Relaxed structures from a DFT study of the reaction O-H* + SiMe3(OMe) → O-SiMe3* + MeOH (first ligand exchange) on hydroxylated monoclinic HfO2(-111), with 2.3 terminal OH and 2.3 bridging OH per nm²

They can include metastable forms and reference structures, such as a clean host or a free molecule. Learned potentials proposed many of the starting structures, and made any amorphous part.

A slab (C3H20Hf36O78Si), relaxed in r2SCAN+rVV10 with the first 45 atoms held:
138
Lattice="11.8704 0 0 -4.9449 11.0328 0 0 0 27.5" pbc="T T F"
H 5.751 0.775 6.004
H 0.148 4.439 6
H 6.411 8.122 6.001
O 6.536 0.742 6.556
O 0.933 4.409 6.553
O 7.196 8.091 6.554
H 7.313 2.317 6.789
H 1.708 5.995 6.787
H -3.897 9.674 6.787
O 7.827 3.063 7.194
O 2.221 6.74 7.193
O -3.384 10.418 7.194
O 10.59 0.437 7.717
O 4.985 4.115 7.717
O -0.62 7.793 7.717
O 4.18 0.523 7.891
O -1.425 4.201 7.891
O 4.84 7.878 7.891
O 1.743 1.992 8.309
Hf 9.5 2.307 8.263
O 8.008 5.67 8.308
Hf 3.895 5.984 8.263
O 2.403 9.348 8.307
Hf -1.71 9.662 8.263
Hf 6.26 0.164 8.485
O 8.253 0.694 8.528
Hf 3.756 2.563 8.468
Hf 0.655 3.841 8.484
O 2.648 4.372 8.528
Hf -1.849 6.241 8.467
Hf 6.92 7.519 8.484
O -2.957 8.05 8.527
Hf 4.416 9.918 8.467
Hf 0.508 0.409 8.787
Hf 6.774 4.087 8.787
Hf 1.168 7.764 8.787
O 5.817 2.115 9.188
O 0.213 5.793 9.187
O 6.478 9.47 9.187
O -0.555 2.245 9.378
O 5.71 5.923 9.378
O 0.105 9.6 9.378
O 8.502 3.201 9.728
O 2.897 6.879 9.728
O -2.708 10.556 9.728
O 3.708 2.786 10.427
O -1.911 6.451 10.434
O 4.372 10.134 10.442
O 6.622 0.14 10.8
O 1.007 3.839 10.773
O 7.286 7.525 10.805
O 0.201 0.291 10.949
O 6.469 3.98 10.938
O 0.862 7.663 10.946
Hf 5.497 1.975 11.29
Hf -0.112 5.655 11.282
Hf 6.155 9.335 11.298
Hf -0.269 2.285 11.537
Hf 5.998 5.967 11.547
O 4.221 0.415 11.557
O -1.389 4.084 11.587
O 4.881 7.77 11.568
Hf 0.377 9.642 11.597
O 9.633 1.659 11.711
O 4.037 5.372 11.709
O -1.6 9.036 11.693
Hf -2.69 10.871 11.738
Hf 8.511 3.481 11.755
Hf 2.903 7.187 11.758
Hf 8.354 0.102 12.002
Hf 2.759 3.813 11.965
Hf -2.847 7.469 12.008
O 1.77 1.826 12.313
O 8.022 5.457 12.353
O 2.416 9.152 12.376
O 7.229 1.943 12.509
O 1.631 5.642 12.494
O -3.971 9.321 12.577
O 4.548 2.987 12.834
O -1.074 6.64 12.835
O 5.194 10.255 12.892
O -0.261 2.587 13.557
O 6.029 6.355 13.585
O 0.366 9.941 13.622
O -2.335 10.955 13.839
O 8.814 3.507 13.919
O 3.229 7.212 13.925
O 2.448 3.697 14.054
O -3.214 7.316 14.106
O 3.088 11.026 14.097
Hf 1.499 1.726 14.461
Hf 7.762 5.355 14.493
Hf 2.089 9.059 14.521
Hf -3.52 9.382 14.746
O 0.241 0.151 14.814
O 5.564 1.389 14.829
Hf 7.561 1.911 14.816
Hf 4.506 3.224 14.792
O 0.02 5.037 14.765
Hf 2.006 5.617 14.806
Hf -1.102 6.834 14.79
Hf 5.176 10.583 14.837
Hf -1.251 3.447 15.041
O 6.51 3.771 14.953
O 0.917 7.431 14.997
Hf 5.021 7.17 15.073
O -1.502 8.793 15.176
O 6.403 8.816 15.174
Hf -0.714 10.827 15.196
O 9.68 1.552 15.427
O 4.087 5.288 15.428
O 3.933 9.023 15.54
O 3.249 1.767 15.572
O -2.343 5.294 15.589
O 0.434 2.677 16.1
O 6.701 6.27 16.102
O 1.052 10.052 16.144
O -2.604 10.423 16.444
H 0.954 3.429 16.49
H 1.567 10.792 16.549
O 1.739 4.985 16.729
O 7.336 1.367 16.764
H 1.907 0.145 16.858
H 2.544 4.922 17.25
H 8.154 1.309 17.263
Si 6.772 6.307 17.757
H 4.311 6.741 17.948
H -3.481 8.203 17.871
H 5.213 8.27 17.881
H 7.564 3.979 18.039
H -2.674 6.634 17.993
H 5.814 4.054 18.127
C 5.23 7.246 18.269
C 8.312 7.199 18.298
C 6.73 4.572 18.423
H 5.164 7.326 19.357
H 8.347 7.303 19.385
H 6.786 4.56 19.514

A slab (C3H20Hf36O78Si), relaxed in r2SCAN+rVV10 with the first 45 atoms held:
138
Lattice="11.8704 0 0 -4.9449 11.0328 0 0 0 27.5" pbc="T T F"
H 5.751 0.775 6.004
H 0.148 4.439 6
H 6.411 8.122 6.001
O 6.536 0.742 6.556
O 0.933 4.409 6.553
O 7.196 8.091 6.554
H 7.313 2.317 6.789
H 1.708 5.995 6.787
H -3.897 9.674 6.787
O 7.827 3.063 7.194
O 2.221 6.74 7.193
O -3.384 10.418 7.194
O 10.59 0.437 7.717
O 4.985 4.115 7.717
O -0.62 7.793 7.717
O 4.18 0.523 7.891
O -1.425 4.201 7.891
O 4.84 7.878 7.891
O 1.743 1.992 8.309
Hf 9.5 2.307 8.263
O 8.008 5.67 8.308
Hf 3.895 5.984 8.263
O 2.403 9.348 8.307
Hf -1.71 9.662 8.263
Hf 6.26 0.164 8.485
O 8.253 0.694 8.528
Hf 3.756 2.563 8.468
Hf 0.655 3.841 8.484
O 2.648 4.372 8.528
Hf -1.849 6.241 8.467
Hf 6.92 7.519 8.484
O -2.957 8.05 8.527
Hf 4.416 9.918 8.467
Hf 0.508 0.409 8.787
Hf 6.774 4.087 8.787
Hf 1.168 7.764 8.787
O 5.817 2.116 9.188
O 0.213 5.793 9.187
O 6.478 9.47 9.187
O -0.556 2.245 9.378
O 5.71 5.923 9.378
O 0.104 9.6 9.378
O 8.502 3.201 9.728
O 2.897 6.879 9.728
O -2.708 10.556 9.728
O 3.708 2.786 10.427
O -1.911 6.451 10.434
O 4.372 10.133 10.442
O 6.622 0.14 10.799
O 1.007 3.839 10.773
O 7.286 7.525 10.805
O 0.201 0.291 10.949
O 6.469 3.98 10.938
O 0.862 7.663 10.946
Hf 5.497 1.975 11.29
Hf -0.112 5.655 11.282
Hf 6.155 9.336 11.297
Hf -0.269 2.284 11.537
Hf 5.998 5.966 11.547
O 4.221 0.415 11.556
O -1.389 4.084 11.587
O 4.881 7.77 11.568
Hf 0.377 9.642 11.597
O 9.633 1.658 11.711
O 4.037 5.371 11.708
O -1.6 9.036 11.693
Hf -2.689 10.871 11.738
Hf 8.511 3.48 11.755
Hf 2.903 7.187 11.758
Hf 8.353 0.102 12.002
Hf 2.76 3.813 11.965
Hf -2.848 7.469 12.008
O 1.77 1.826 12.313
O 8.022 5.456 12.353
O 2.417 9.152 12.375
O 7.229 1.943 12.509
O 1.631 5.642 12.494
O -3.971 9.321 12.577
O 4.548 2.987 12.835
O -1.074 6.64 12.835
O 5.194 10.255 12.892
O -0.261 2.587 13.557
O 6.028 6.354 13.585
O 0.366 9.94 13.622
O -2.334 10.955 13.838
O 8.813 3.507 13.919
O 3.229 7.212 13.925
O 2.448 3.697 14.054
O -3.214 7.315 14.106
O 3.087 11.026 14.097
Hf 1.5 1.726 14.461
Hf 7.762 5.354 14.492
Hf 2.09 9.059 14.521
Hf -3.52 9.382 14.746
O 0.242 0.151 14.814
O 5.564 1.388 14.83
Hf 7.56 1.91 14.816
Hf 4.506 3.225 14.793
O 0.02 5.036 14.764
Hf 2.005 5.617 14.806
Hf -1.102 6.833 14.79
Hf 5.177 10.583 14.837
Hf -1.251 3.446 15.041
O 6.51 3.771 14.952
O 0.917 7.431 14.996
Hf 5.021 7.17 15.073
O -1.502 8.792 15.175
O 6.403 8.816 15.174
Hf -0.714 10.826 15.197
O 9.681 1.552 15.427
O 4.086 5.288 15.428
O 3.933 9.023 15.54
O 3.249 1.768 15.573
O -2.344 5.293 15.588
O 0.434 2.677 16.1
O 6.7 6.27 16.102
O 1.053 10.051 16.144
O -2.602 10.422 16.444
H 0.954 3.429 16.491
H 1.567 10.791 16.549
O 1.737 4.985 16.729
O 7.338 1.37 16.764
H 1.909 0.144 16.859
H 8.158 1.309 17.261
H 2.541 4.927 17.252
Si 6.772 6.302 17.757
H 4.322 6.808 17.943
H -3.43 8.154 17.863
H 5.271 8.308 17.906
H 7.47 3.937 18.003
H -2.666 6.565 18.002
H 5.731 4.095 18.161
C 8.334 7.155 18.298
C 5.256 7.279 18.276
C 6.682 4.568 18.42
H 5.186 7.337 19.365
H 8.367 7.269 19.385
H 6.779 4.549 19.509

A slab (C3H20Hf36O78Si), relaxed in r2SCAN+rVV10 with the first 45 atoms held:
138
Lattice="11.8704 0 0 -4.9449 11.0328 0 0 0 27.5" pbc="T T F"
H 5.751 0.775 6.004
H 0.148 4.439 6
H 6.411 8.122 6.001
O 6.536 0.742 6.556
O 0.933 4.409 6.553
O 7.196 8.091 6.554
H 7.313 2.317 6.789
H 1.708 5.995 6.787
H -3.897 9.674 6.787
O 7.827 3.063 7.194
O 2.221 6.74 7.193
O -3.384 10.418 7.194
O 10.59 0.437 7.717
O 4.985 4.115 7.717
O -0.62 7.793 7.717
O 4.18 0.523 7.891
O -1.425 4.201 7.891
O 4.84 7.878 7.891
O 1.743 1.992 8.309
Hf 9.5 2.307 8.263
O 8.008 5.67 8.308
Hf 3.895 5.984 8.263
O 2.403 9.348 8.307
Hf -1.71 9.662 8.263
Hf 6.26 0.164 8.485
O 8.253 0.694 8.528
Hf 3.756 2.563 8.468
Hf 0.655 3.841 8.484
O 2.648 4.372 8.528
Hf -1.849 6.241 8.467
Hf 6.92 7.519 8.484
O -2.957 8.05 8.527
Hf 4.416 9.918 8.467
Hf 0.508 0.409 8.787
Hf 6.774 4.087 8.787
Hf 1.168 7.764 8.787
O 5.817 2.116 9.188
O 0.213 5.793 9.187
O 6.478 9.47 9.187
O -0.556 2.245 9.378
O 5.71 5.923 9.378
O 0.104 9.6 9.378
O 8.502 3.201 9.728
O 2.897 6.879 9.728
O -2.708 10.556 9.728
O 3.715 2.804 10.425
O -1.903 6.466 10.433
O 4.372 10.146 10.447
O 6.632 0.143 10.795
O 1.006 3.838 10.789
O 7.294 7.533 10.803
O 6.468 3.981 10.949
O 0.87 7.668 10.944
O 0.203 0.292 10.95
Hf 5.504 1.979 11.286
Hf -0.133 5.674 11.335
Hf 6.147 9.331 11.285
O 4.218 0.417 11.512
Hf -0.276 2.296 11.55
Hf 6.014 5.983 11.542
O 4.869 7.773 11.534
O -1.397 4.082 11.568
Hf 0.389 9.642 11.552
O 9.628 1.657 11.707
O -1.587 9.059 11.725
Hf -2.684 10.894 11.722
Hf 8.509 3.482 11.752
O 4.056 5.359 11.75
Hf 2.909 7.175 11.755
Hf 8.358 0.111 12.025
Hf 2.751 3.803 11.969
Hf -2.778 7.438 12.027
O 1.752 1.834 12.317
O 8.037 5.476 12.341
O 2.421 9.154 12.371
O 7.227 1.935 12.511
O 1.642 5.636 12.502
O -3.972 9.315 12.556
O 4.486 2.873 12.855
O -1.075 6.632 12.877
O 5.204 10.26 12.918
O -0.282 2.591 13.582
O 6.081 6.478 13.553
O 0.398 10.039 13.578
O -2.371 10.979 13.832
O 8.851 3.503 13.878
O 3.245 7.219 13.92
O 8.019 0.009 14.146
O 2.434 3.696 14.074
O -3.148 7.358 14.162
Hf 1.474 1.74 14.478
Hf 7.776 5.368 14.457
Hf 2.14 9.057 14.494
O 6.446 3.841 14.617
Hf -3.605 9.365 14.605
Hf 7.625 2.019 14.819
Hf 4.496 3.233 14.792
O -0.008 5.075 14.818
Hf 1.97 5.632 14.792
O 0.913 7.478 14.864
Hf 5.166 10.575 14.874
O 0.278 0.127 14.955
O 5.663 1.443 15.047
Hf -1.267 3.478 15.098
Hf -1.123 6.889 15.085
Hf 5.029 7.157 15.061
Hf -0.634 10.884 15.059
O 6.39 8.789 15.177
O 9.692 1.503 15.414
O 4.101 5.27 15.4
O 9.489 5.256 15.532
O -1.776 9.158 15.501
O 3.243 1.689 15.558
O 3.928 9.007 15.564
O 0.454 2.708 16.099
O 6.651 6.214 16.122
O 0.933 9.893 16.141
H 0.978 3.452 16.495
O 7.708 2.802 16.675
O 1.782 5.017 16.725
H 6.48 5.499 16.746
H 0.612 9.146 16.67
O -0.819 7.026 17.023
H 2.608 4.956 17.212
H 8.308 2.41 17.314
H 9.528 4.368 17.909
H -0.574 4.099 18.012
H 8.336 7.09 18.425
C -1.432 4.6 18.47
Si -1.152 6.456 18.513
C -2.715 7.28 19.126
H -2.586 8.364 19.199
H 1.19 6.356 19.255
H -1.544 4.184 19.474
C 0.288 6.836 19.64
H 0.475 7.912 19.694
H -3.021 6.913 20.108
H 0.119 6.477 20.658
